Relaxed surfaces of ZnMgBe6O8 (I-4m2)

Miller indices refer to the conventional cell with roughly a = 5.7 Å, c = 15.7 Å. A slab's termination, or an adsorbate's site, needn't be the most stable one. Unless it was free, the lattice is the bulk crystal's, which may come from another functional.

A (114) slab (48 Be, 8 Mg, 64 O and 8 Zn atoms), relaxed in r2SCAN with the first 64 atoms held:
128
Lattice="8.0527 0 0 4.0263 11.2258 0 0 0 24.4356" pbc="T T F"
O 0.889 1.342 9.965
O 4.924 1.338 9.973
Be 4.026 2.714 10.102
Be 8.053 2.735 10.124
Be 4.034 5.534 10.11
Be 8.045 5.529 10.115
O 5.143 6.797 10.128
O 9.177 6.784 10.127
Mg 4.026 8.338 10.113
Zn 8.053 8.338 10.113
O 5.143 9.878 10.097
O 9.177 9.891 10.099
Be 4.034 11.141 10.115
Be 8.045 11.147 10.11
O 4.915 4.107 10.26
O 8.95 4.111 10.252
O 2.902 5.509 11.366
O 6.936 5.51 11.378
Zn 2.013 1.28 11.515
Mg 6.04 1.28 11.515
O 3.138 2.832 11.499
O 7.155 2.824 11.503
Be 2.01 4.081 11.521
Be 6.043 4.092 11.51
Be 6.04 6.886 11.508
Be 10.066 6.9 11.523
Be 6.036 9.705 11.51
Be 10.069 9.694 11.521
O 7.164 10.955 11.532
O 11.182 10.963 11.528
O 6.929 8.278 11.665
O 10.963 8.277 11.653
O 4.924 9.676 12.779
O 8.941 9.68 12.771
Be 4.019 2.64 12.92
Be 8.06 2.645 12.916
O 5.15 3.896 12.932
O 9.169 3.908 12.934
Zn 4.026 5.449 12.918
Mg 8.053 5.449 12.918
O 5.15 7.003 12.904
O 9.169 6.99 12.903
Be 4.019 8.258 12.916
Be 8.06 8.253 12.921
Be 4.026 11.052 12.907
Be 8.053 11.073 12.929
O 0.889 1.219 13.066
O 4.924 1.223 13.057
O 2.91 2.621 14.183
O 6.929 2.62 14.171
Be 2.017 1.204 14.315
Be 6.036 1.193 14.326
Be 2.013 3.998 14.314
Be 6.04 4.012 14.328
Be 6.043 6.806 14.326
Be 10.062 6.817 14.315
O 3.138 8.067 14.337
O 7.155 8.075 14.334
Mg 6.04 9.618 14.321
Zn 10.066 9.618 14.321
O 7.155 11.161 14.308
O 11.19 11.169 14.304
O 2.902 5.39 14.47
O 6.936 5.389 14.458
O 4.618 4.224 7.239
Mg 8.098 11.222 7.234
O 1.131 1.599 7.325
O 5.112 1.561 7.329
O 8.67 4.224 7.261
Zn 0.156 0.016 7.361
O 4.973 6.955 7.448
O 5.041 9.606 7.367
O 9.017 9.614 7.391
Be 8.219 2.793 7.549
O 8.994 6.939 7.459
Be 4.232 8.312 7.546
Be 4.22 2.781 7.579
Be 8.191 5.639 7.561
Be 4.185 5.652 7.579
Be 8.267 8.303 7.586
O 6.936 8.37 8.531
O 10.987 8.382 8.524
Mg 2.014 4.182 8.61
Zn 6.02 4.169 8.602
Be 10.042 9.769 8.631
Be 2.024 1.346 8.698
Be 6.013 1.335 8.663
O 3.097 2.615 8.734
O 7.123 2.601 8.721
O 3.111 5.739 8.727
O 7.126 5.73 8.721
Be 6.057 6.972 8.67
Be 10.099 6.983 8.652
Be 6.035 9.775 8.67
O 6.925 11.16 8.77
O 10.943 11.155 8.783
O 1.09 0.991 15.709
O 5.12 1 15.711
O 5.119 4.128 15.714
O 9.129 4.115 15.699
Be 8.052 5.388 15.737
O 4.903 6.801 15.655
O 8.939 6.794 15.659
Zn 8.03 2.547 15.827
Mg 4.03 2.562 15.828
Be 4.012 5.391 15.77
Be 4.003 8.186 15.804
Be 8.047 8.181 15.762
Be 4.051 10.971 15.778
Be 8.078 10.984 15.766
O 4.945 9.576 15.906
O 8.951 9.584 15.905
Be 2.153 1.087 16.871
Be 6.197 1.082 16.856
Be 2.181 3.933 16.872
Be 6.231 3.952 16.867
Be 6.243 9.65 16.884
Be 10.282 9.646 16.852
O 11.031 8.334 17.045
O 6.978 11.009 16.98
O 11.013 11.006 16.981
O 3.09 5.149 17.095
O 7.181 5.148 17.118
Zn 6.194 6.723 17.079
O 7.053 8.357 17.064
O 2.627 2.502 17.168
O 6.635 2.509 17.2
Mg 10.113 6.723 17.192

A (100) slab (48 Be, 8 Mg, 64 O and 8 Zn atoms), relaxed in r2SCAN:
128
Lattice="5.6941 0 0 0 15.6425 0 0 0 26.0183" pbc="T T F"
O 0 9.038 7.167
O 2.847 13.038 7.208
O 2.847 8.981 7.424
O 0 12.932 7.417
Be 1.396 9.578 7.545
Be 4.298 9.578 7.545
Be 1.432 13.591 7.519
Be 4.263 13.591 7.519
Mg 0 7.609 8.467
Be 0 11.723 8.621
Mg 2.847 11.703 8.603
O 1.536 14.798 8.598
O 4.158 14.798 8.598
Zn 0 0.266 8.72
Be 2.847 7.705 8.662
O 1.26 10.723 8.724
O 4.435 10.723 8.724
Zn 2.847 3.821 8.78
O 1.269 2.809 8.852
O 4.425 2.809 8.852
O 1.602 6.77 8.862
O 4.092 6.77 8.862
Be 2.847 15.542 8.946
Be 0 3.653 9.008
O 0 4.917 9.94
O 2.847 1.03 10.021
O 2.847 8.952 9.973
O 0 12.871 9.968
Be 1.444 5.865 10.1
Be 4.25 5.865 10.1
Be 1.405 9.742 10.118
Be 4.289 9.742 10.118
Be 1.439 1.977 10.236
Be 4.255 1.977 10.236
O 0 8.843 10.209
O 2.847 12.869 10.215
O 2.847 4.923 10.342
Be 1.391 13.674 10.265
Be 4.303 13.674 10.265
O 0 1.101 10.398
Be 0 7.805 11.485
Zn 2.847 7.782 11.464
O 1.59 10.687 11.536
O 4.104 10.687 11.536
Zn 0 11.719 11.545
Be 2.847 11.736 11.535
Be 0 0.01 11.645
Be 2.847 3.893 11.623
Mg 0 3.956 11.618
O 1.252 6.711 11.611
O 4.442 6.711 11.611
O 1.273 14.603 11.58
O 4.421 14.603 11.58
Mg 2.847 0.034 11.69
O 1.573 2.838 11.653
O 4.122 2.838 11.653
O 0 8.905 12.767
O 2.847 12.8 12.793
O 0 1.05 12.914
O 2.847 4.978 12.88
Be 1.426 9.776 12.928
Be 4.268 9.776 12.928
Be 1.43 5.867 13.002
Be 4.264 5.867 13.002
Be 1.417 13.688 13.017
Be 4.277 13.688 13.017
Be 1.421 1.955 13.091
Be 4.273 1.955 13.091
O 2.847 8.871 13.105
O 0 12.799 13.139
O 0 4.978 13.225
O 2.847 1.083 13.251
Mg 0 7.855 14.328
O 1.574 6.781 14.438
O 4.12 6.781 14.438
Be 2.847 7.831 14.373
O 1.274 10.659 14.365
O 4.42 10.659 14.365
Be 0 11.714 14.395
Mg 2.847 11.777 14.4
O 1.595 14.533 14.407
O 4.099 14.533 14.407
O 1.257 2.865 14.482
O 4.437 2.865 14.482
Be 0 3.915 14.483
Zn 2.847 3.898 14.473
Be 2.847 15.626 14.533
Zn 0 15.603 14.554
O 2.847 8.922 15.621
O 0 12.744 15.676
O 2.847 1.022 15.81
O 0 5.047 15.804
Be 1.456 5.853 15.754
Be 4.238 5.853 15.754
Be 1.408 9.799 15.782
Be 4.286 9.799 15.782
Be 1.442 1.92 15.9
Be 4.252 1.92 15.9
Be 1.403 13.686 15.918
Be 4.291 13.686 15.918
O 0 1.131 16.046
O 0 8.852 15.997
O 2.847 5.05 16.051
O 2.847 12.738 16.078
Be 2.847 11.474 17.011
Be 0 7.721 17.072
O 1.578 10.631 17.167
O 4.116 10.631 17.167
Zn 0 11.643 17.238
O 1.245 14.591 17.156
O 4.449 14.591 17.156
O 1.587 2.902 17.294
O 4.107 2.902 17.294
Zn 2.847 8.088 17.298
Mg 0 3.881 17.415
Be 2.847 3.901 17.398
O 1.311 6.976 17.421
O 4.383 6.976 17.421
Be 0 15.526 17.357
Mg 2.847 15.43 17.551
Be 1.451 1.757 18.474
Be 4.243 1.757 18.474
Be 1.415 5.77 18.499
Be 4.279 5.77 18.499
O 0 1.16 18.594
O 2.847 5.111 18.601
O 0 5.217 18.81
O 2.847 1.217 18.851

A (116) slab (60 Be, 10 Mg, 80 O and 10 Zn atoms), relaxed in r2SCAN with the first 60 atoms held:
160
Lattice="8.0527 0 0 0 14.3901 0 0 0 25.2619" pbc="T T F"
O 0.897 3.458 10.85
O 6.936 10.651 10.847
O 4.915 3.453 10.857
O 2.902 10.65 10.859
Be 4.034 4.881 10.988
Be 8.045 4.875 10.992
Be 2.01 12.08 10.986
Be 6.043 12.067 10.994
O 1.124 6.104 11.248
O 7.155 13.31 11.249
O 5.143 6.116 11.252
O 3.138 13.301 11.251
Zn 2.013 0.436 11.537
Mg 6.04 0.436 11.537
Zn 0 7.631 11.537
Mg 4.026 7.631 11.537
O 3.138 1.96 11.823
O 7.155 1.952 11.825
O 5.143 9.145 11.822
O 1.124 9.157 11.826
Be 2.01 3.182 12.088
Be 6.043 3.195 12.08
Be 4.034 10.38 12.086
Be 8.045 10.386 12.082
O 2.902 4.612 12.214
O 6.936 4.61 12.227
O 0.897 11.803 12.224
O 4.915 11.809 12.217
Be 2.013 5.946 12.639
Be 6.04 5.935 12.623
Be 0 13.128 12.618
Be 4.026 13.144 12.644
O 0.889 0.073 13.045
O 4.924 0.078 13.038
O 2.91 7.271 13.035
O 6.929 7.27 13.048
Be 0.008 1.501 13.176
Be 4.019 1.495 13.18
Be 2.017 8.687 13.182
Be 6.036 8.7 13.174
O 1.116 2.737 13.44
O 5.15 2.725 13.436
O 3.129 9.93 13.437
O 7.164 9.921 13.439
Mg 0 4.251 13.725
Zn 4.026 4.251 13.725
Mg 2.013 11.446 13.725
Zn 6.04 11.446 13.725
O 1.116 5.765 14.01
O 5.15 5.777 14.014
O 3.129 12.962 14.013
O 7.164 12.971 14.011
Be 0.008 7.001 14.274
Be 4.019 7.007 14.27
Be 2.017 14.205 14.268
Be 6.036 14.192 14.276
O 2.91 1.231 14.415
O 6.929 1.232 14.403
O 0.889 8.429 14.405
O 4.924 8.424 14.412
Zn 7.249 0.818 7.111
Mg 5.231 7.934 7.071
O 0.926 1.494 7.436
O 5.406 1.468 7.474
O 3.407 8.68 7.465
O 6.959 8.687 7.459
Be 4.326 2.549 7.87
O 4.634 4.105 7.883
Be 2.317 9.732 7.874
O 2.611 11.283 7.893
Be 0.193 2.718 8.047
O 0.659 4.15 7.989
O 6.701 11.358 7.989
Be 6.246 9.907 8.059
Be 4.167 5.428 8.528
Be 0.162 5.487 8.534
Be 2.18 12.645 8.493
Be 2.031 0.936 8.646
O 0.901 6.806 8.629
O 4.933 6.786 8.601
Be 0.01 8.158 8.636
Be 6.163 12.658 8.554
O 2.916 13.978 8.61
O 6.931 14.007 8.647
Be 5.935 1.001 8.903
Be 3.919 8.206 8.888
O 3.133 2.217 8.953
O 1.125 9.408 8.971
O 7.128 2.285 9.15
O 5.116 9.476 9.137
Zn 3.993 11.031 9.245
Mg 2.078 3.793 9.26
Zn 6.016 3.837 9.251
Mg 0.078 10.983 9.253
O 3.108 5.347 9.664
O 7.111 5.355 9.658
O 1.094 12.539 9.654
O 5.093 12.559 9.671
Be 1.972 6.61 9.833
Be 3.969 13.799 9.835
Be 6.067 6.602 9.889
Be 0.047 13.789 9.893
O 0.89 0.796 10.029
O 6.914 7.989 10.041
O 4.885 0.791 10.077
O 2.884 7.982 10.072
Be 4.005 2.114 10.443
Be 1.992 9.309 10.442
Be 0.015 2.128 10.501
Be 6.052 9.319 10.498
Be 1.992 2.552 14.801
Be 6.052 2.575 14.778
Be 4.003 9.745 14.8
Be 0.017 9.778 14.777
O 2.861 3.891 15.193
O 6.929 3.897 15.218
O 0.894 11.102 15.21
O 4.873 11.082 15.196
Be 1.967 5.289 15.416
Be 6.07 5.277 15.379
Be 0.033 12.467 15.382
Be 3.977 12.475 15.424
O 3.097 6.53 15.603
O 7.114 6.527 15.599
O 1.086 13.735 15.615
O 5.101 13.713 15.586
Mg 4.019 0.847 16.003
Zn 0.053 0.9 16.005
Zn 2.063 8.095 16.01
Mg 6.044 8.056 16.013
O 5.127 2.393 16.116
O 7.143 9.609 16.117
O 1.11 2.47 16.305
O 3.129 9.664 16.301
Be 3.926 3.697 16.356
Be 5.946 10.853 16.351
Be 0.003 3.742 16.603
O 0.906 5.073 16.625
O 4.912 5.094 16.641
Be 2.013 10.943 16.637
O 2.912 12.303 16.648
O 6.941 12.255 16.64
Be 0.169 6.394 16.716
Be 6.18 13.598 16.682
Be 4.137 6.456 16.769
Be 2.165 13.631 16.785
Be 6.265 1.971 17.193
Be 0.251 9.2 17.176
O 6.672 0.508 17.31
O 2.641 0.599 17.348
O 0.629 7.736 17.297
O 4.651 7.773 17.349
Be 2.301 2.123 17.405
Be 4.311 9.316 17.401
O 3.388 3.213 17.774
O 6.978 3.189 17.828
O 0.93 10.424 17.81
O 5.415 10.362 17.775
Zn 5.238 3.849 18.144
Mg 7.231 11.119 18.183

A (101) slab (48 Be, 8 Mg, 64 O and 8 Zn atoms), relaxed in r2SCAN with the first 48 atoms held:
128
Lattice="8.7968 0 0 3.6858 10.7753 0 0 0 25.0213" pbc="T T F"
O 2.119 0.943 10.599
O 2.94 3.344 10.599
O 3.962 6.331 10.599
O 4.783 8.732 10.599
Be 3.464 1.824 10.959
Mg 4.398 4.514 10.964
Be 5.307 7.212 10.959
Mg 6.241 9.901 10.964
O 8.422 0.128 11.175
O 10.265 5.516 11.175
O 9.231 2.861 11.473
O 11.073 8.248 11.473
Be 0.819 1.233 11.635
Be 1.735 3.912 11.635
Be 2.662 6.62 11.635
Be 3.578 9.299 11.635
O 6.515 2.461 11.935
O 7.329 4.84 11.935
O 8.358 7.848 11.935
O 9.172 10.228 11.935
Zn 6.954 0.63 12.302
Be 7.884 3.321 12.305
Zn 8.797 6.018 12.302
Be 9.727 8.709 12.305
O 4.021 1.634 12.511
O 5.863 7.021 12.511
O 4.835 4.364 12.811
O 6.678 9.752 12.811
Be 4.292 0.039 12.978
Be 5.212 2.728 12.978
Be 6.135 5.427 12.978
Be 7.055 8.115 12.978
O 1.09 0.955 13.274
O 2.12 3.965 13.274
O 2.933 6.343 13.274
O 3.963 9.352 13.274
Zn 2.556 2.135 13.639
Be 3.49 4.824 13.644
Zn 4.398 7.523 13.639
Be 5.333 10.212 13.644
O 8.409 3.141 13.857
O 10.252 8.529 13.857
O 7.393 0.48 14.162
O 9.236 5.868 14.162
Be 8.696 1.547 14.305
Be 9.612 4.226 14.305
Be 10.539 6.935 14.305
Be 11.455 9.614 14.305
Zn 5.864 7.022 6.964
O 5.503 8.837 7.047
O 4.484 5.793 7.078
O 7.69 6.393 7.053
O 6.524 4.023 7.343
Be 4.974 4.373 7.264
Be 6.764 9.651 7.26
O 8.205 8.985 7.352
O 2.813 0.32 7.626
O 3.91 3.37 7.66
Be 7.628 5.044 7.701
Be 8.47 7.501 7.689
Be 4.131 9.159 7.699
Be 3.227 6.375 7.775
Be 1.405 0.922 7.93
O 3.167 7.94 7.912
Be 2.439 3.775 8.009
O 1.456 2.513 8.077
O 3.82 10.714 8.152
O 2.088 5.321 8.284
Zn 3.828 1.665 8.383
Be 6.615 3.263 8.626
Be 8.796 9.451 8.651
Be 7.657 0.376 8.969
O 7.273 1.953 9.219
O 8.337 4.763 9.163
O 9.209 7.322 9.159
O 10.093 10.14 9.237
Be 9.713 5.722 9.276
Mg 9.089 2.877 9.515
Mg 11.051 8.302 9.51
O 5.958 3.919 9.908
O 7.835 9.412 9.914
O 4.822 1.355 10.12
O 6.714 6.731 10.146
Be 7.054 5.174 10.194
Be 7.935 7.755 10.194
Be 6.109 2.349 10.362
Be 8.92 10.557 10.351
O 5.527 2.454 14.633
Be 7.776 6.352 14.567
O 4.692 0.084 14.693
O 6.519 5.466 14.675
O 7.333 7.828 14.66
Mg 6.945 3.651 14.907
Mg 8.742 9.039 14.869
Be 6.016 0.963 14.974
O 5.876 10.007 15.245
O 4.003 4.645 15.29
O 2.959 2.007 15.585
Be 4.355 3.003 15.628
O 4.801 7.379 15.638
Be 3.403 0.4 15.657
Be 5.181 5.715 15.689
Be 6.135 8.423 15.665
O 9.836 4.073 15.87
O 9.116 1.567 16.112
O 10.978 6.851 16.15
Be 3.387 7.821 16.064
O 11.8 9.346 16.094
Be 1.574 2.621 16.392
Mg 4.54 10.532 16.451
O 6.678 0.723 16.676
Be 7.711 1.868 16.746
Mg 2.677 4.807 16.718
Be 10.472 9.981 16.713
O 7.476 3.482 16.941
Be 8.735 4.518 16.857
Be 9.646 7.24 16.868
O 9.281 8.87 16.906
O 4.888 2.968 17.16
O 6.656 8.442 17.228
O 3.647 0.116 17.283
O 5.612 5.413 17.262
O 8.74 6.045 17.301
Be 5.98 3.936 17.369
Be 7.779 9.456 17.369
Zn 6.934 6.652 17.578
O 2.09 3.131 17.828
Zn 3.514 1.901 17.892
